Relaxed surfaces of Ca2Ni2O5 (Pbam)

Miller indices refer to the conventional cell with roughly a = 5.3 Å, b = 10.3 Å, c = 3.8 Å. A slab's termination, or an adsorbate's site, needn't be the most stable one. Unless it was free, the lattice is the bulk crystal's, which may come from another functional.

A (010) slab with H added as an adsorbate (8 Ca, 1 H, 8 Ni and 20 O atoms, net moment 0.4 μB), relaxed in r2SCAN with the first 18 atoms held:
37
Lattice="3.6899 5.2725 0 -3.6899 5.2725 0 0 0 24.459" pbc="T T F"
O -1.845 3.084 6.527
O 1.845 3.084 6.527
Ca 0 4.199 7.197
Ca 0 9.471 7.197
O 0 1.304 7.304
O 0 6.577 7.304
Ni -1.845 6.818 7.283
Ni 1.845 6.818 7.283
O -1.845 5.344 8.454
O 1.845 5.344 8.454
O 0 3.679 9.462
O 0 8.952 9.462
Ni -1.845 3.869 9.72
Ni 1.845 3.869 9.72
Ca 0 1.061 9.757
Ca 0 6.334 9.757
O -1.845 7.546 10.638
O 1.845 7.546 10.638
O -1.846 4.877 11.342
O 1.846 4.894 11.331
Ca 0.011 3.687 12.178
Ni -1.85 6.49 12.226
Ni 1.851 6.497 12.238
Ca -0.012 8.941 12.18
O 0 1.045 12.489
O 0.001 6.348 12.464
O -1.83 2.657 13.594
O 1.831 2.674 13.555
O 0.031 4.095 14.63
O -0.025 9.267 14.648
Ca 0.032 1.608 14.723
Ni -1.855 4.19 14.694
Ni 1.856 4.183 14.677
Ca -0.031 6.801 14.72
O -1.873 5.724 15.499
O 1.873 5.771 15.74
H 1.91 5.456 16.648

A (010) slab (8 Ca, 8 Ni and 20 O atoms), relaxed in r2SCAN with the first 18 atoms held:
36
Lattice="3.6899 5.2725 0 -3.6899 5.2725 0 0 0 24.459" pbc="T T F"
O -1.845 3.084 6.527
O 1.845 3.084 6.527
Ca 0 4.199 7.197
Ca 0 9.471 7.197
O 0 1.304 7.304
O 0 6.577 7.304
Ni -1.845 6.818 7.283
Ni 1.845 6.818 7.283
O -1.845 5.344 8.454
O 1.845 5.344 8.454
O 0 3.679 9.462
O 0 8.952 9.462
Ni -1.845 3.869 9.72
Ni 1.845 3.869 9.72
Ca 0 1.061 9.757
Ca 0 6.334 9.757
O -1.845 7.546 10.638
O 1.845 7.546 10.638
O -1.854 4.908 11.324
O 1.854 4.908 11.324
Ca 0 3.725 12.201
Ni -1.856 6.505 12.24
Ni 1.856 6.505 12.24
Ca 0 8.946 12.207
O 0 1.016 12.521
O 0 6.336 12.473
O -1.818 2.708 13.501
O 1.819 2.707 13.503
O -0.001 4.043 14.625
Ni -1.876 4.173 14.677
Ni 1.875 4.173 14.677
O -0.001 9.108 14.696
Ca -0.002 1.648 14.771
Ca -0.001 6.732 14.766
O -1.91 5.713 15.43
O 1.907 5.712 15.432

A (010) slab with CO added as an adsorbate (1 C, 8 Ca, 8 Ni and 21 O atoms, net moment 0.7 μB), relaxed in r2SCAN with the first 18 atoms held:
38
Lattice="3.6899 5.2725 0 -3.6899 5.2725 0 0 0 24.459" pbc="T T F"
O -1.845 3.084 6.527
O 1.845 3.084 6.527
Ca 0 4.199 7.197
Ca 0 9.471 7.197
O 0 1.304 7.304
O 0 6.577 7.304
Ni -1.845 6.818 7.283
Ni 1.845 6.818 7.283
O -1.845 5.344 8.454
O 1.845 5.344 8.454
O 0 3.679 9.462
O 0 8.952 9.462
Ni -1.845 3.869 9.72
Ni 1.845 3.869 9.72
Ca 0 1.061 9.757
Ca 0 6.334 9.757
O -1.845 7.546 10.638
O 1.845 7.546 10.638
O -1.677 4.908 11.325
O 1.704 4.881 11.354
Ca 0.009 3.479 12.022
Ca 0.037 9.037 12.1
O 0 0.925 12.299
Ni -1.827 6.487 12.271
Ni 1.818 6.485 12.252
O -0.006 6.582 12.6
O -1.583 2.641 13.516
O 1.61 2.551 13.712
O 0.063 9.408 14.432
Ni -1.806 4.025 14.659
Ni 1.771 4.092 14.744
Ca -0.032 1.231 14.764
Ca 0.026 7.083 14.782
O 1.668 5.743 15.323
O -0.156 3.742 15.538
O -1.508 5.427 15.889
C -0.527 4.696 16.467
O -0.084 4.817 17.563

A (010) slab with CO added as an adsorbate (1 C, 8 Ca, 8 Ni and 21 O atoms), relaxed in r2SCAN with the first 18 atoms held:
38
Lattice="3.6899 5.2725 0 -3.6899 5.2725 0 0 0 24.459" pbc="T T F"
O -1.845 3.084 6.527
O 1.845 3.084 6.527
Ca 0 4.199 7.197
Ca 0 9.471 7.197
O 0 1.304 7.304
O 0 6.577 7.304
Ni -1.845 6.818 7.283
Ni 1.845 6.818 7.283
O -1.845 5.344 8.454
O 1.845 5.344 8.454
O 0 3.679 9.462
O 0 8.952 9.462
Ni -1.845 3.869 9.72
Ni 1.845 3.869 9.72
Ca 0 1.061 9.757
Ca 0 6.334 9.757
O -1.845 7.546 10.638
O 1.845 7.546 10.638
O -1.862 4.907 11.324
O 1.862 4.907 11.324
Ca 0 3.729 12.192
Ni -1.865 6.504 12.239
Ni 1.865 6.504 12.239
Ca 0 8.93 12.208
O 0 6.363 12.442
O 0 1.004 12.541
O -1.803 2.699 13.507
O 1.804 2.699 13.507
O 0 4.149 14.54
Ni -1.89 4.164 14.668
Ni 1.891 4.164 14.668
O 0 9.058 14.709
Ca 0 1.688 14.81
Ca 0 6.669 14.753
O -1.936 5.692 15.446
O 1.936 5.692 15.446
C 0.011 3.063 17.275
O 0.015 3.8 18.125

A (010) slab with CO added as an adsorbate (1 C, 8 Ca, 8 Ni and 21 O atoms), relaxed in r2SCAN with the first 18 atoms held:
38
Lattice="3.6899 5.2725 0 -3.6899 5.2725 0 0 0 24.459" pbc="T T F"
O -1.845 3.084 6.527
O 1.845 3.084 6.527
Ca 0 4.199 7.197
Ca 0 9.471 7.197
O 0 1.304 7.304
O 0 6.577 7.304
Ni -1.845 6.818 7.283
Ni 1.845 6.818 7.283
O -1.845 5.344 8.454
O 1.845 5.344 8.454
O 0 3.679 9.462
O 0 8.952 9.462
Ni -1.845 3.869 9.72
Ni 1.845 3.869 9.72
Ca 0 1.061 9.757
Ca 0 6.334 9.757
O -1.845 7.546 10.638
O 1.845 7.546 10.638
O -1.849 4.867 11.34
O 1.85 4.883 11.345
Ca 0.007 3.657 12.158
Ni -1.845 6.485 12.219
Ni 1.845 6.501 12.239
Ca -0.006 8.924 12.16
O -0.001 1.129 12.443
O 0.001 6.379 12.441
O -1.837 7.844 13.574
O 1.837 7.87 13.703
O 0.012 4.259 14.501
O -0.014 9.556 14.496
Ni 1.847 4.124 14.645
Ca 0.043 1.515 14.735
Ni -1.847 4.221 14.658
Ca -0.042 6.775 14.733
O -1.844 5.698 15.551
O 1.842 5.929 16.174
C 1.839 4.71 16.466
O 1.833 3.951 17.376
